Relaxed structures from a DFT study of interstitial O near the interface of HfO2/SiO2 on Si(001)

They can include metastable forms and reference structures, such as a clean host or a free molecule. Learned potentials proposed many of the starting structures, and made any amorphous part.

A periodic cell (H4Hf33O131Si122, charge -1, net moment 1 μB), relaxed in r2SCAN:
290
Lattice="10.8885 0 0 0 10.8885 0 1.0762 -0.3654 37.9438" pbc="T T T"
O 2.846 2.737 0.11
O 8.309 8.119 0.159
Si 9.456 9.272 0.243
Si 4.029 3.858 0.271
Si 1.587 1.739 0.404
Si 1.997 7.052 0.362
Si 4.093 9.391 0.399
Si 7.194 6.978 0.476
Si 7.504 1.801 0.553
Si 9.173 3.582 0.586
Si 0.233 8.15 1.524
Si 2.818 0.056 1.597
Si 5.666 2.783 1.635
Si 8.478 0.022 1.695
Si 3.022 5.467 1.703
Si 5.624 8.2 1.722
Si 0.094 2.77 1.836
Si 8.3 5.391 1.776
Si 4.261 1.383 2.962
Si 9.774 6.8 2.982
Si 1.518 9.536 2.982
Si 7.024 9.579 3.027
Si 6.917 4.11 3.139
Si 1.552 4.164 3.055
Si 4.334 6.81 3.112
Si 9.773 1.299 3.176
Si 5.62 0.032 4.367
Si 2.916 2.744 4.363
Si 8.336 2.712 4.423
Si 0.204 5.495 4.426
Si 2.9 8.193 4.37
Si 8.39 8.172 4.352
Si 5.635 5.47 4.518
Si 0.244 10.841 4.478
Si 4.273 9.548 5.745
Si 1.591 1.377 5.775
Si 6.963 1.375 5.769
Si 4.238 4.088 5.79
Si 9.721 4.094 5.759
Si 7.047 6.84 5.79
Si 1.555 6.853 5.772
Si 9.717 9.505 5.78
Si 2.937 0.02 7.142
Si 8.349 0.013 7.096
Si 5.614 2.734 7.135
Si 11.089 2.735 7.122
Si 8.38 5.45 7.148
Si 2.895 5.476 7.125
Si 5.648 8.195 7.121
Si 11.072 8.163 7.151
Si 4.278 1.386 8.521
Si 9.702 1.37 8.471
Si 1.549 4.12 8.488
Si 6.988 4.086 8.489
Si 4.28 6.816 8.483
Si 9.732 6.798 8.528
Si 1.547 9.54 8.479
Si 7.009 9.562 8.478
Si 5.667 0.029 9.849
Si 11.062 0.004 9.823
Si 2.914 8.179 9.836
Si 8.357 8.196 9.839
Si 8.341 2.723 9.851
Si 2.908 2.774 9.853
Si 11.08 5.431 9.891
Si 5.633 5.451 9.853
Si 1.474 1.437 11.14
Si 9.712 4.046 11.225
Si 1.574 6.815 11.223
Si 6.976 6.858 11.191
Si 9.714 9.536 11.226
Si 4.293 9.559 11.172
Si 7.011 1.353 11.262
Si 4.296 4.101 11.261
Si 2.921 0.11 12.399
Si 8.357 5.507 12.502
Si 8.293 -0.097 12.617
Si 10.872 2.518 12.597
Si 5.659 2.717 12.64
Si 2.936 5.484 12.612
Si 5.56 8.146 12.561
Si 11.1 8.185 12.576
Si 1.468 3.989 13.646
Si 1.637 9.631 13.762
Si 4.264 1.296 13.937
Si 7.034 4.168 13.907
Si 9.715 6.828 13.925
Si 4.234 6.878 14.075
Si 9.344 0.989 14.45
Si 7.339 9.88 14.684
Si 2.583 2.518 15.046
Si 10.951 5.188 15.035
Si 0.508 0.179 15.223
Si 8.661 3.074 15.206
Si 3.266 8.749 15.208
Si 5.897 5.721 15.294
Si 5.064 10.372 15.267
O 8.259 0.111 15.495
Si 8.254 7.848 15.511
O 1.517 1.411 15.614
O 9.852 4.116 15.678
O 7.042 6.782 15.766
H 0.846 5.827 16.123
O 3.036 3.334 16.39
O 7.828 2.691 16.56
O 11.274 10.219 16.637
H 5.106 -0.04 16.687
O 5.301 5.173 16.718
O 2.529 8.593 16.708
O 8.956 8.024 17.002
Si 1.346 9.313 17.572
Si 2.585 3.373 17.936
O 10.059 5.877 18.038
Si 7.804 2.787 18.146
O 1.052 3.921 18.092
Si 5.286 4.663 18.232
Si 9.842 7.469 18.232
O 11.284 8.204 18.286
O 6.401 3.523 18.504
O 2.723 1.889 18.557
O 9.238 3.436 18.614
O 3.756 4.274 18.639
Si 10.517 4.462 18.683
O 2.043 10.216 18.735
O 7.585 1.374 18.877
O 5.818 5.751 19.334
Si 2.116 0.748 19.506
O 9.055 7.715 19.67
O 0.605 1.258 19.872
O 6.717 10.033 19.972
Si 7.587 0.508 20.221
O 10.775 4.743 20.254
O 9.172 0.217 20.492
Si 6.372 5.232 20.782
O 2.975 0.603 20.869
Si 10.438 1.025 21.045
O 7.834 4.595 21.045
Si 9.221 7.987 21.255
Hf 6.022 8.785 21.296
O 5.296 4.175 21.429
O 7.09 1.211 21.592
O 6.384 6.67 21.558
O 10.368 8.968 21.642
O 3.258 5.767 21.673
Hf 9.715 4.464 21.815
O 10.056 2.412 21.886
O 4.168 8.238 21.915
O 9.355 6.582 22.124
O 7.869 8.561 22.069
O 2.856 3.156 22.166
Si 3.901 4.373 22.187
O 1.565 7.709 22.161
O 11.124 0.3 22.33
Si 3.026 7.192 22.381
O 5.432 10.268 22.559
Hf 3.153 1.046 22.772
O 11.289 4.806 23.149
Hf 0.72 9.251 23.138
Hf 7.59 6.63 23.343
O 2.617 9.966 23.291
Hf 6.599 0.861 23.487
O 4.916 1.955 23.557
O 1.612 1.831 23.749
O 6.476 5 23.832
Hf 10.456 1.556 23.937
O 3.858 4.598 23.851
O 8.424 1.992 23.983
O 8.864 4.866 23.962
O 3.356 7.205 24.056
O 5.893 7.612 24.073
Hf 4.467 9.197 24.114
Hf 1.858 3.842 24.17
Hf 10.439 6.044 24.72
O 11.474 7.842 24.669
O 10.644 10.62 24.726
O 8.739 7.462 24.794
O 6.242 10.164 24.87
Hf 7.515 3.606 25.015
Hf 5.048 5.923 24.991
O 3.734 0.346 25.062
O 11.007 3.075 25.259
O 6.593 1.68 25.522
O 1.387 5.491 25.46
Hf 4.552 2.203 25.698
O 2.73 3.022 25.901
O 5.598 4.013 25.948
Hf 2.169 7.326 26.008
O 3.727 8.783 26.024
O 6.71 6.278 26.332
O 3.766 6.027 26.512
O 8.619 9.776 26.516
O 9.801 6.001 26.602
Hf 6.84 -0.229 26.732
O 1.468 0.782 26.846
Hf 8.309 7.591 26.78
Hf 10.537 10.43 26.78
O 8.006 3.762 26.91
O 1.294 9.13 26.866
Hf 3.038 10.484 26.897
O 9.934 1.458 27.035
Hf 0.95 2.721 27.149
O 4.702 0.914 27.347
O 6.496 8.841 27.547
Hf 6.519 4.922 27.896
O 9.985 7.951 28.015
O 1.955 6.912 28.069
O 7.272 1.143 28.178
O 10.4 3.918 28.198
O 2.244 3.802 28.316
Hf 8.886 2.501 28.374
O 4.907 3.693 28.477
Hf 3.392 5.478 28.494
O 8.037 6.175 28.55
Hf 9.969 5.86 28.741
O 5.232 6.408 28.846
O 2.786 9.728 28.863
O 10.628 10.34 28.866
Hf 0.844 8.518 28.97
Hf 5.601 1.886 29.196
O 0.929 1.873 29.344
O 7.305 3.471 29.402
Hf 5.765 8.35 29.376
O 5.414 10.507 29.664
O 3.728 1.518 29.888
O 11.077 6.942 30.106
Hf 2.358 2.98 30.194
O 9.283 1.884 30.27
O 2.901 5.124 30.378
O 7.381 8.218 30.353
Hf 3.608 10.377 30.519
Hf 10.903 0.495 30.578
O 9.541 4.669 30.732
O 4.409 8.486 30.884
O 0.926 9.368 30.879
O 5.853 2.505 31.233
Hf 7.931 3.249 31.39
O 1.945 0.863 31.597
O 1.056 3.692 31.651
Si 7.711 8.408 31.924
Si 10.577 4.509 31.952
O 3.504 3.387 32.061
O 7.069 4.932 32.061
Hf 11.165 7.873 32.13
O 2.394 7.218 32.249
O 9.172 7.844 32.181
O 9.883 0.095 32.269
O 7.464 9.954 32.303
Si 4.831 2.603 32.505
Hf 2.514 5.19 32.455
O 7.809 1.708 32.617
O 11.235 5.82 32.615
O 6.502 7.593 32.74
O 3.205 9.842 32.695
Si 8.41 0.249 32.914
O 4.256 1.119 32.872
O 4.722 5.95 32.932
Si 2.741 0.48 32.988
Hf 4.054 7.958 32.95
O 9.753 3.599 33.054
Si 6.372 5.941 33.079
O 5.438 3.319 33.838
O 11.186 8.728 33.916
O 1.915 0.782 34.304
O 2.436 5.205 34.414
O 8.258 0.07 34.536
O 7.18 5.838 34.492
Si 9.973 3.444 34.718
O 3.41 7.622 34.804
O 11.5 2.889 35.05
O 8.775 2.516 35.238
O 9.248 7.47 35.219
O 3.477 2.542 35.307
O 9.629 4.92 35.266
Si 10.744 8.145 35.349
Si 1.946 1.961 35.433
Si 5.104 2.8 35.367
Si 2.435 6.46 35.434
Si 7.802 1.245 35.549
O 6.188 1.569 35.505
Si 8.476 6.065 35.462
O 11.813 6.986 35.707
O 5.431 3.808 36.605
O 10.796 9.228 36.586
O 1.851 1.272 36.893
O 2.856 5.892 36.896
O 8.149 0.786 37.045
O 7.851 6 36.956
H 5.815 9.597 37.128
H 10.729 3.631 37.195
O 4.086 7.891 37.859

A periodic cell (H4Hf33O131Si122, charge -2), relaxed in r2SCAN:
290
Lattice="10.8885 0 0 0 10.8885 0 1.0762 -0.3654 37.9438" pbc="T T T"
O 2.898 2.746 0.082
O 8.37 8.12 0.137
Si 9.502 9.289 0.244
Si 4.071 3.878 0.266
Si 1.642 1.752 0.413
Si 2.052 7.076 0.373
Si 4.156 9.398 0.393
Si 7.247 6.993 0.486
Si 7.554 1.819 0.565
Si 9.229 3.593 0.587
Si 0.293 8.181 1.517
Si 2.885 0.07 1.586
Si 5.721 2.816 1.627
Si 8.543 0.042 1.689
Si 3.082 5.487 1.7
Si 5.69 8.222 1.724
Si 0.156 2.793 1.836
Si 8.362 5.407 1.768
Si 4.328 1.406 2.945
Si 1.618 4.185 3.049
Si 9.841 6.82 2.963
Si 1.587 9.556 2.975
Si 7.103 9.596 3.019
Si 6.98 4.132 3.134
Si 4.401 6.827 3.105
Si 9.842 1.315 3.169
Si 5.705 0.058 4.335
Si 2.989 2.766 4.34
Si 2.973 8.214 4.348
Si 8.474 8.19 4.334
Si 8.406 2.732 4.396
Si 0.272 5.526 4.403
Si 0.322 -0.023 4.464
Si 5.704 5.495 4.508
Si 7.053 1.386 5.746
Si 9.795 4.119 5.725
Si 1.631 6.871 5.749
Si 4.371 9.565 5.702
Si 1.678 1.4 5.755
Si 4.313 4.101 5.772
Si 7.129 6.864 5.766
Si 9.807 9.517 5.763
Si 3.055 0.046 7.09
Si 8.435 0.018 7.07
Si 5.7 2.744 7.098
Si 0.279 2.765 7.078
Si 2.969 5.494 7.095
Si 8.457 5.47 7.113
Si 0.287 8.193 7.135
Si 5.737 8.225 7.087
Si 9.794 1.395 8.417
Si 7.06 4.101 8.442
Si 4.358 6.848 8.427
Si 1.708 9.56 8.434
Si 4.379 1.399 8.497
Si 1.629 4.129 8.459
Si 9.801 6.837 8.482
Si 7.092 9.583 8.467
Si 0.348 0.065 9.719
Si 8.396 2.712 9.787
Si 3.018 2.794 9.819
Si 5.673 5.447 9.779
Si 11.164 5.478 9.821
Si 3.075 8.228 9.827
Si 8.437 8.211 9.822
Si 5.753 0.043 9.853
Si 1.694 1.386 11.13
Si 9.756 4.08 11.093
Si 1.698 6.84 11.129
Si 6.996 6.823 11.115
Si 9.911 9.601 11.068
Si 4.39 4.091 11.249
Si 7.077 1.388 11.264
Si 4.464 9.559 11.251
Si 11.12 2.712 12.396
Si 8.368 5.454 12.389
Si 11.236 8.218 12.44
Si 8.537 -0.027 12.484
Si 3.106 0.106 12.514
Si 3.005 5.514 12.548
Si 5.684 2.714 12.688
Si 5.785 8.171 12.679
Si 9.557 7.055 13.601
Si 1.457 4.194 13.707
Si 7.891 8.925 13.678
Si 1.718 9.623 13.78
Si 9.786 1.415 13.861
Si 7.019 4.234 13.931
Si 4.195 6.936 14.039
Si 4.394 1.293 14.124
Si 2.607 2.603 15.014
Si 10.732 5.449 14.953
Si 0.532 0.267 15.085
Si 8.684 3.088 15.11
Si 5.821 5.829 15.276
O 7.946 9.358 15.27
Si 3.11 8.637 15.414
O 1.55 1.463 15.561
O 9.754 4.257 15.602
O 6.895 6.996 15.703
Si 5.029 9.912 15.965
H 0.58 6.087 16.07
O 2.945 3.464 16.373
Si 7.057 8.503 16.351
O 8.116 2.344 16.465
O 11.045 10.375 16.488
O 5.212 5.317 16.714
O 2.04 8.443 16.722
H 4.679 10.647 17.225
Si 0.972 9.398 17.496
O 8.142 8.202 17.57
Si 2.475 3.5 17.906
Si 7.836 2.736 17.998
O 9.82 6.067 18.05
O 6.375 3.436 18.098
O 0.973 4.167 18.075
Si 5.271 4.619 18.146
O 10.742 8.504 18.26
Si 9.402 7.611 18.379
O 2.498 1.993 18.486
O 9.153 3.571 18.496
O 3.746 4.263 18.626
Si 10.385 4.646 18.629
O 1.767 10.301 18.61
O 7.623 1.427 18.915
O 5.898 5.579 19.316
Si 1.925 0.813 19.403
O 11.327 1.34 19.846
O 8.871 7.663 19.932
O 6.692 10.073 20.024
O 10.613 4.849 20.224
Si 7.526 0.569 20.266
O 9.082 0.248 20.646
O 2.83 0.635 20.743
Si 6.334 5.19 20.826
Si 10.379 1.069 21.093
O 7.782 4.554 21.138
Hf 5.975 8.769 21.294
O 5.215 4.167 21.45
Si 9.117 8.003 21.467
O 6.957 1.305 21.588
O 6.335 6.645 21.567
O 3.179 5.786 21.68
Hf 9.672 4.496 21.844
O 10.233 9.028 21.812
O 10.02 2.452 21.947
O 4.126 8.233 21.936
O 2.753 3.178 22.11
Si 3.807 4.382 22.177
O 1.51 7.767 22.154
O 7.746 8.551 22.24
O 11.169 0.354 22.325
O 9.314 6.596 22.308
Si 2.959 7.212 22.395
Hf 3.021 1.078 22.648
O 5.401 10.24 22.557
O 11.232 4.827 23.176
Hf 0.695 9.289 23.192
O 2.599 10.016 23.273
Hf 7.477 6.609 23.429
Hf 6.509 0.858 23.475
O 4.776 1.892 23.536
O 1.581 1.858 23.784
O 3.772 4.579 23.847
O 6.382 4.957 23.86
Hf 10.408 1.576 23.977
O 8.367 1.955 24.012
O 8.788 4.842 24.033
O 3.265 7.205 24.069
O 5.794 7.575 24.135
Hf 4.405 9.214 24.145
Hf 1.788 3.859 24.211
Hf 10.353 6.068 24.731
O 11.416 7.862 24.692
O 10.624 10.635 24.745
O 8.655 7.461 24.848
O 6.192 10.145 24.872
Hf 7.436 3.579 25.041
Hf 4.956 5.886 25.028
O 3.695 0.284 25.153
O 10.948 3.069 25.291
O 6.49 1.67 25.499
O 1.301 5.498 25.484
Hf 4.448 2.165 25.688
O 2.657 3.039 25.94
O 5.512 3.985 25.987
Hf 2.097 7.321 26.04
O 3.662 8.75 26.057
O 6.646 6.252 26.349
O 3.679 6.001 26.539
O 8.57 9.781 26.535
O 9.751 6.012 26.631
Hf 6.78 -0.236 26.73
Hf 8.244 7.589 26.824
Hf 10.486 10.427 26.809
O 1.429 0.774 26.891
O 7.939 3.744 26.929
O 1.236 9.123 26.905
Hf 2.993 10.459 26.953
O 9.891 1.454 27.054
Hf 0.904 2.713 27.189
O 4.646 0.948 27.389
O 6.459 8.83 27.563
Hf 6.461 4.912 27.921
O 1.895 6.91 28.103
O 9.919 7.953 28.057
O 7.222 1.142 28.172
O 10.342 3.911 28.216
Hf 8.833 2.491 28.391
O 2.188 3.807 28.354
O 4.847 3.722 28.546
Hf 3.342 5.481 28.535
O 7.979 6.163 28.577
Hf 9.916 5.852 28.762
O 5.18 6.421 28.86
O 2.731 9.706 28.92
O 10.579 10.342 28.89
Hf 11.673 8.511 29.004
Hf 5.551 1.888 29.196
O 0.887 1.873 29.374
O 7.259 3.462 29.418
Hf 5.733 8.35 29.398
O 5.377 10.498 29.671
O 3.688 1.508 29.916
O 11.028 6.926 30.131
Hf 2.325 2.975 30.222
O 9.233 1.872 30.285
O 2.857 5.122 30.415
O 7.351 8.219 30.376
Hf 10.861 0.49 30.605
Hf 3.582 10.372 30.552
O 9.506 4.654 30.753
O 4.388 8.483 30.912
O 11.745 9.358 30.908
O 5.817 2.495 31.244
Hf 7.888 3.238 31.408
O 1.907 0.847 31.622
O 1.021 3.674 31.678
Si 7.679 8.405 31.948
Si 10.542 4.492 31.973
O 3.472 3.378 32.088
O 7.04 4.93 32.077
O 9.138 7.837 32.209
Hf 11.131 7.855 32.156
O 9.847 0.105 32.298
O 2.365 7.204 32.27
O 7.434 9.951 32.327
Si 4.802 2.589 32.52
Hf 2.477 5.176 32.49
O 7.766 1.704 32.641
O 11.203 5.801 32.638
O 3.171 9.829 32.714
O 6.471 7.589 32.762
Si 8.373 0.249 32.943
O 4.227 1.101 32.875
Si 2.71 0.467 33.01
O 4.7 5.94 32.963
Hf 4.027 7.945 32.97
O 9.722 3.583 33.074
Si 6.351 5.935 33.105
O 5.429 3.302 33.842
O 11.177 8.726 33.926
O 1.9 0.775 34.332
O 2.416 5.207 34.444
O 7.175 5.838 34.507
O 8.23 0.067 34.562
Si 9.96 3.438 34.74
O 3.388 7.629 34.822
O 11.49 2.882 35.057
O 9.243 7.475 35.221
O 8.761 2.513 35.258
O 3.469 2.552 35.303
O 9.623 4.92 35.274
Si 5.099 2.804 35.381
Si 10.738 8.152 35.365
O 6.175 1.568 35.531
Si 1.942 1.963 35.453
Si 8.474 6.07 35.477
Si 2.422 6.464 35.463
Si 7.789 1.244 35.582
O 11.798 6.984 35.724
O 5.445 3.836 36.589
O 10.815 9.252 36.578
O 1.874 1.279 36.912
O 2.866 5.909 36.916
O 7.863 6.014 36.973
O 8.155 0.787 37.07
H 5.878 9.599 37.119
H 10.782 3.647 37.194
O 4.157 7.894 37.84

A periodic cell (H4Hf33O131Si122, charge -1, net moment 1 μB), relaxed in r2SCAN:
290
Lattice="10.8885 0 0 0 10.8885 0 1.0762 -0.3654 37.9438" pbc="T T T"
O 2.895 2.747 0.099
O 8.364 8.124 0.153
Si 9.499 9.291 0.235
Si 4.069 3.879 0.258
Si 1.635 1.753 0.405
Si 2.048 7.074 0.36
Si 4.152 9.402 0.379
Si 7.552 1.819 0.547
Si 7.241 6.992 0.477
Si 9.229 3.598 0.571
Si 0.291 8.182 1.509
Si 2.881 0.07 1.578
Si 5.721 2.814 1.62
Si 8.539 0.045 1.683
Si 3.079 5.489 1.693
Si 5.683 8.223 1.715
Si 0.15 2.796 1.83
Si 8.361 5.407 1.762
Si 4.327 1.402 2.937
Si 1.614 4.186 3.041
Si 9.839 6.82 2.954
Si 1.586 9.555 2.967
Si 7.097 9.597 3.01
Si 6.98 4.129 3.126
Si 4.398 6.825 3.098
Si 9.839 1.318 3.163
Si 5.7 0.057 4.335
Si 2.987 2.766 4.337
Si 8.469 8.191 4.33
Si 8.404 2.731 4.405
Si 0.27 5.526 4.399
Si 2.971 8.213 4.352
Si 0.318 -0.024 4.46
Si 5.704 5.493 4.503
Si 1.673 1.399 5.75
Si 7.044 1.385 5.748
Si 9.794 4.124 5.726
Si 1.623 6.871 5.748
Si 4.367 9.568 5.705
Si 4.31 4.104 5.768
Si 7.125 6.863 5.763
Si 9.803 9.519 5.759
Si 3.05 0.049 7.093
Si 8.432 0.019 7.075
Si 5.694 2.746 7.103
Si 0.278 2.768 7.079
Si 2.964 5.496 7.096
Si 8.454 5.473 7.119
Si 0.281 8.196 7.138
Si 5.736 8.221 7.091
Si 9.795 1.395 8.418
Si 7.057 4.102 8.447
Si 4.357 6.843 8.43
Si 1.702 9.564 8.436
Si 4.375 1.4 8.501
Si 1.626 4.131 8.461
Si 9.8 6.837 8.488
Si 7.088 9.582 8.47
Si 0.344 0.067 9.723
Si 8.394 2.709 9.794
Si 3.015 2.798 9.826
Si 5.672 5.449 9.787
Si 11.162 5.478 9.828
Si 3.073 8.229 9.829
Si 8.433 8.211 9.831
Si 5.751 0.046 9.855
Si 1.685 1.391 11.133
Si 9.751 4.082 11.1
Si 1.697 6.842 11.131
Si 6.988 6.826 11.122
Si 9.91 9.602 11.07
Si 4.46 9.564 11.25
Si 7.075 1.383 11.27
Si 4.385 4.096 11.257
Si 11.115 2.717 12.407
Si 8.358 5.456 12.4
Si 11.236 8.222 12.443
Si 8.541 -0.025 12.492
Si 3.106 0.114 12.516
Si 3.001 5.521 12.556
Si 5.683 2.711 12.698
Si 5.781 8.177 12.683
Si 9.556 7.06 13.6
Si 1.454 4.202 13.716
Si 7.886 8.93 13.69
Si 1.712 9.633 13.778
Si 9.784 1.417 13.87
Si 7.013 4.235 13.944
Si 4.194 6.938 14.049
Si 4.394 1.29 14.134
Si 2.605 2.607 15.028
Si 10.728 5.458 14.968
Si 0.53 0.269 15.095
Si 8.68 3.088 15.122
Si 5.819 5.838 15.291
O 7.945 9.368 15.277
Si 3.11 8.652 15.409
O 1.548 1.465 15.563
O 9.75 4.262 15.599
O 6.894 7.007 15.701
Si 5.035 9.919 15.99
H 0.574 6.098 16.084
O 2.943 3.47 16.381
Si 7.065 8.508 16.363
O 8.12 2.338 16.471
O 11.048 10.369 16.49
O 5.201 5.339 16.724
O 2.054 8.451 16.718
H 4.679 10.667 17.238
Si 0.979 9.397 17.503
O 8.151 8.203 17.573
Si 2.473 3.501 17.917
Si 7.831 2.736 18.004
O 9.818 6.062 18.048
O 6.373 3.444 18.077
O 0.97 4.165 18.075
Si 5.269 4.625 18.154
O 10.753 8.492 18.256
Si 9.409 7.606 18.386
O 2.498 1.991 18.487
O 9.15 3.57 18.498
O 3.745 4.265 18.631
Si 10.383 4.643 18.637
O 1.775 10.301 18.609
O 7.603 1.429 18.918
O 5.902 5.582 19.318
Si 1.927 0.812 19.41
O 11.327 1.334 19.844
O 8.874 7.662 19.934
O 6.686 10.067 20.023
O 10.615 4.85 20.227
Si 7.519 0.564 20.267
O 9.079 0.249 20.637
O 2.832 0.634 20.746
Si 6.34 5.192 20.83
Si 10.375 1.067 21.092
O 7.786 4.553 21.136
Hf 5.981 8.772 21.311
O 5.22 4.17 21.45
Si 9.123 8.004 21.47
O 6.954 1.298 21.591
O 6.345 6.649 21.568
O 3.181 5.785 21.675
Hf 9.674 4.494 21.849
O 10.242 9.028 21.801
O 10.019 2.451 21.943
O 4.128 8.231 21.921
O 2.762 3.175 22.11
Si 3.811 4.383 22.176
O 1.513 7.766 22.151
O 7.755 8.558 22.246
O 11.164 0.352 22.324
O 9.317 6.597 22.309
Si 2.963 7.212 22.39
O 5.399 10.243 22.566
Hf 3.027 1.079 22.652
O 11.237 4.826 23.176
Hf 0.698 9.287 23.189
O 2.604 10.013 23.272
Hf 7.484 6.61 23.433
Hf 6.512 0.859 23.482
O 4.78 1.894 23.544
O 1.585 1.855 23.78
O 3.774 4.583 23.845
O 6.388 4.959 23.858
Hf 10.411 1.574 23.975
O 8.369 1.952 24.011
O 8.793 4.841 24.031
O 3.271 7.21 24.065
O 5.797 7.579 24.131
Hf 1.792 3.858 24.21
Hf 4.405 9.214 24.151
Hf 10.359 6.067 24.732
O 11.421 7.86 24.689
O 10.625 10.633 24.743
O 8.661 7.461 24.851
O 6.191 10.148 24.878
Hf 7.442 3.58 25.041
Hf 4.959 5.886 25.024
O 3.693 0.285 25.152
O 10.952 3.068 25.289
O 6.498 1.669 25.504
O 1.306 5.496 25.484
Hf 4.457 2.163 25.696
O 2.664 3.033 25.936
O 5.516 3.983 25.981
Hf 2.1 7.32 26.038
O 3.665 8.752 26.059
O 6.649 6.251 26.347
O 3.684 6.002 26.535
O 8.574 9.778 26.534
O 9.753 6.009 26.63
Hf 6.793 -0.239 26.735
Hf 8.248 7.583 26.825
Hf 10.49 10.428 26.807
O 1.429 0.773 26.887
O 7.941 3.743 26.929
O 1.238 9.122 26.902
Hf 2.99 10.46 26.953
O 9.89 1.452 27.052
Hf 0.906 2.713 27.187
O 4.644 0.934 27.388
O 6.451 8.836 27.56
Hf 6.462 4.909 27.919
O 1.896 6.907 28.099
O 9.92 7.948 28.058
O 7.222 1.14 28.175
O 10.345 3.909 28.215
Hf 8.836 2.49 28.392
O 2.191 3.804 28.351
O 4.851 3.707 28.534
Hf 3.341 5.479 28.53
O 7.981 6.161 28.574
Hf 9.918 5.85 28.763
O 5.181 6.414 28.858
O 2.735 9.703 28.915
O 10.581 10.34 28.887
Hf 11.675 8.509 29.001
Hf 5.553 1.884 29.203
O 0.889 1.87 29.371
O 7.261 3.46 29.418
Hf 5.731 8.346 29.399
O 5.377 10.493 29.674
O 3.69 1.505 29.917
O 11.032 6.924 30.131
Hf 2.326 2.972 30.219
O 9.235 1.87 30.286
O 2.862 5.118 30.412
O 7.352 8.214 30.371
Hf 10.863 0.488 30.602
Hf 3.58 10.368 30.551
O 9.506 4.654 30.749
O 4.386 8.477 30.91
O 11.751 9.357 30.904
O 5.819 2.49 31.244
Hf 7.89 3.236 31.407
O 1.908 0.846 31.622
O 1.023 3.675 31.674
Si 7.68 8.403 31.943
Si 10.544 4.493 31.968
O 3.472 3.375 32.086
O 7.041 4.927 32.075
Hf 11.132 7.854 32.149
O 9.139 7.837 32.208
O 9.849 0.099 32.295
O 2.366 7.203 32.268
O 7.433 9.95 32.32
Si 4.802 2.587 32.518
Hf 2.479 5.176 32.483
O 7.769 1.703 32.643
O 11.203 5.801 32.637
O 3.173 9.827 32.713
O 6.471 7.587 32.758
Si 8.374 0.245 32.935
O 4.227 1.102 32.881
Si 2.711 0.465 33.008
O 4.7 5.938 32.962
Hf 4.028 7.944 32.967
O 9.724 3.582 33.069
Si 6.35 5.934 33.099
O 5.429 3.301 33.84
O 11.182 8.723 33.924
O 1.901 0.773 34.332
O 2.412 5.202 34.441
O 7.174 5.837 34.504
O 8.231 0.061 34.556
Si 9.96 3.437 34.731
O 3.389 7.625 34.822
O 11.489 2.882 35.057
O 9.245 7.473 35.225
O 3.47 2.549 35.311
O 8.764 2.511 35.258
O 9.623 4.916 35.273
Si 1.941 1.964 35.446
Si 5.099 2.802 35.374
Si 10.74 8.148 35.358
O 6.177 1.568 35.533
Si 8.474 6.067 35.468
Si 2.421 6.461 35.455
Si 7.79 1.241 35.569
O 11.8 6.985 35.734
O 5.443 3.833 36.587
O 10.81 9.251 36.575
O 1.868 1.283 36.91
O 2.866 5.902 36.91
O 7.864 6.011 36.968
O 8.157 0.782 37.061
H 5.875 9.601 37.106
H 10.789 3.657 37.185
O 4.152 7.895 37.841
